Relaxed crystal structures

Mn6Rh6Ga3Ge (R-3m), relaxed in r2SCAN:
{"group": "R-3m", "cell": {"a": 4.265, "c": 42}, "sites": [["Mn", "6c", 0, 0, 0.1246], ["Mn", "6c", 0, 0, 0.1886], ["Mn", "6c", 0, 0, 0.3753], ["Rh", "6c", 0, 0, 0.0626], ["Rh", "6c", 0, 0, 0.3132], ["Rh", "6c", 0, 0, 0.438], ["Ga", "3a", 0, 0, 0], ["Ga", "6c", 0, 0, 0.252], ["Ge", "3b", 0, 0, 0.5]]}
